Relaxed surfaces of HfC2N4 (R-3)

Miller indices refer to the conventional cell with roughly a = 6.0 Å, c = 28.6 Å. A slab's termination, or an adsorbate's site, needn't be the most stable one. Unless it was free, the lattice is the bulk crystal's, which may come from another functional.

A (10-11) slab (12 C, 6 Hf and 24 N atoms), relaxed in r2SCAN with the first 14 atoms held:
42
Lattice="6.0158 0 0 -3.0079 10.0452 0 0 0 24.8666" pbc="T T F"
N 1.292 3.88 10.471
Hf 3.008 5.155 10.726
C 1.075 2.69 10.824
N 0.846 1.56 11.105
N 2.141 8.998 11.551
C 2.327 7.881 11.907
N 2.558 6.686 12.235
N 3.458 4.259 12.631
C 3.689 3.065 12.96
N 3.874 1.948 13.316
N -0.846 9.386 13.761
C -1.075 8.256 14.042
Hf 3.008 5.791 14.141
N -1.292 7.066 14.396
N 0.27 3.518 7.529
C 0.425 2.318 7.802
N 0.556 1.162 8.131
N 2.039 8.48 8.635
C 1.833 7.342 8.902
Hf 0.014 4.758 9.096
N 1.641 6.139 9.221
Hf 5.955 0.023 9.779
N 4.164 1.253 9.778
C 4.195 2.436 9.812
N -1.358 6.29 9.81
N 4.285 3.695 9.856
C -1.332 7.551 9.871
N -1.367 8.735 9.93
N 1.367 2.21 14.936
C 1.332 3.395 14.995
N 1.73 7.251 15.01
Hf 3.069 0.878 15.088
N 1.358 4.656 15.057
C 1.821 8.51 15.054
N 1.852 9.693 15.089
N 4.375 4.807 15.646
Hf -0.014 6.188 15.77
C 4.183 3.604 15.965
N 3.977 2.466 16.231
N -0.556 9.784 16.736
C -0.425 8.627 17.064
N -0.27 7.428 17.338

A (11-20) slab (24 C, 12 Hf and 48 N atoms), relaxed in r2SCAN:
84
Lattice="10.4197 0 0 3.4732 9.8939 0 0 0 27.5359" pbc="T T F"
N 4.704 1.507 7.232
C 4.619 2.697 7.417
N 9.787 8.514 7.615
N 4.553 3.908 7.669
C 9.783 7.317 7.758
N 9.732 6.096 7.957
N 6.92 8.552 8.26
Hf 5.1 0.004 8.637
C 6.833 7.412 8.573
N 6.791 6.2 8.919
N 6.787 1.221 9.343
Hf 5.322 4.704 9.336
Hf 8.681 5.174 9.382
C 6.993 2.377 9.452
N 7.136 3.637 9.539
N 3.872 1.216 10.023
C 3.977 2.331 10.398
C 10.172 2.575 10.444
N 9.965 3.819 10.429
N 10.37 1.406 10.504
N 8.897 8.639 10.463
N 4.147 3.543 10.735
N 4.548 6.128 10.788
C 9.016 7.524 10.815
C 4.721 7.36 10.987
N 9.124 6.28 11.1
N 4.833 8.522 11.209
N 12.338 8.579 11.383
C 12.217 7.417 11.592
N 12.13 6.186 11.845
Hf 10.401 0 12.154
Hf 3.468 4.89 12.249
Hf 10.411 4.994 12.269
N 1.719 3.708 12.67
C 1.625 2.465 12.866
N 1.492 1.296 13.016
N 8.943 1.327 13.069
C 9.003 2.49 13.294
N 9.121 3.729 13.506
C 4.91 2.474 13.622
N 4.645 3.706 13.635
N 5.156 1.314 13.665
N 4.038 6.188 13.901
C 3.773 7.42 13.914
N 3.527 8.58 13.871
N 9.982 6.165 14.03
C 10.1 7.404 14.242
N 7.191 8.598 14.52
N 10.16 8.567 14.467
C 7.058 7.429 14.67
N 6.964 6.186 14.866
Hf 8.691 4.9 15.267
Hf 5.215 5.004 15.287
Hf 5.229 0 15.382
N 6.973 3.708 15.69
C 6.886 2.477 15.944
N 6.765 1.315 16.153
N 3.85 1.372 16.327
N 9.979 3.614 16.436
C 3.963 2.534 16.549
C 10.087 2.37 16.721
N 4.136 3.765 16.748
N 4.536 6.35 16.801
N 8.733 8.488 17.032
N 10.206 1.255 17.073
N 9.138 6.075 17.107
C 8.931 7.319 17.092
C 4.706 7.563 17.138
N 4.811 8.678 17.513
N 11.967 6.257 17.996
C 12.11 7.517 18.084
Hf 10.422 4.72 18.154
Hf 3.361 5.19 18.2
N 12.316 8.673 18.193
N 1.892 3.694 18.617
Hf 3.584 9.889 18.899
C 1.85 2.482 18.963
N 1.763 1.342 19.276
N 9.37 3.798 19.578
C 9.32 2.577 19.778
N 9.316 1.379 19.921
N 4.13 5.986 19.867
C 4.064 7.196 20.119
N 3.979 8.387 20.304

A (01-15) slab (18 C, 9 Hf and 36 N atoms), relaxed in r2SCAN:
63
Lattice="6.0158 0 0 3.0079 13.1638 0 0 0 28.9361" pbc="T T F"
N 3.836 1.201 7.58
C 4.137 1.909 8.457
N 5.907 5.694 9.431
N 4.45 2.692 9.472
C 5.886 6.873 9.656
N 5.857 8.081 9.901
N 3.583 12.878 9.95
C 0.92 0.831 9.99
N 1.33 2.068 10.114
Hf 6.071 3.754 10.185
N 6.645 11.533 10.304
Hf 5.817 9.763 10.921
C 6.599 12.56 10.925
Hf 3.107 2.557 11.073
N 1.987 4.397 11.109
N 3.501 0.422 11.63
C 2.206 5.45 11.742
N 4.026 10.388 11.736
N 4.944 3.704 11.912
N 2.412 6.427 12.4
C 4.126 11.296 12.516
N 6.818 9.646 12.718
C 4.886 4.504 12.88
N 2.565 2.3 13.298
C 7.067 10.623 13.37
N 4.258 12.19 13.374
Hf 3.001 0.323 13.752
N 4.775 5.254 13.794
C 2.282 3.341 13.945
N 7.302 11.66 14.016
N 3.979 8.236 14.407
N 2.037 4.345 14.529
Hf 3.008 6.291 14.468
N 4.73 0.922 14.92
C 3.734 9.24 14.991
N 7.257 7.327 15.142
Hf 3.015 12.259 15.185
N 1.758 0.391 15.562
C 4.965 1.958 15.566
N 3.451 10.282 15.638
C 7.145 8.077 16.057
N 5.214 2.935 16.218
C 1.89 1.286 16.42
N 3.604 6.154 16.537
N 7.088 8.878 17.024
N 1.99 2.193 17.2
C 3.81 7.131 17.195
N 8.531 12.16 17.306
N 4.028 8.185 17.827
Hf 2.909 10.024 17.863
C 5.432 0.021 18.011
Hf 6.215 2.818 18.015
N 5.387 1.048 18.632
Hf 5.96 8.827 18.751
N 4.686 10.514 18.823
C 5.096 11.751 18.946
N 6.175 4.501 19.035
N 5.441 12.868 18.986
C 6.146 5.708 19.28
N 6.125 6.887 19.505
N 7.581 9.889 19.464
C 7.895 10.673 20.479
N 8.195 11.381 21.356
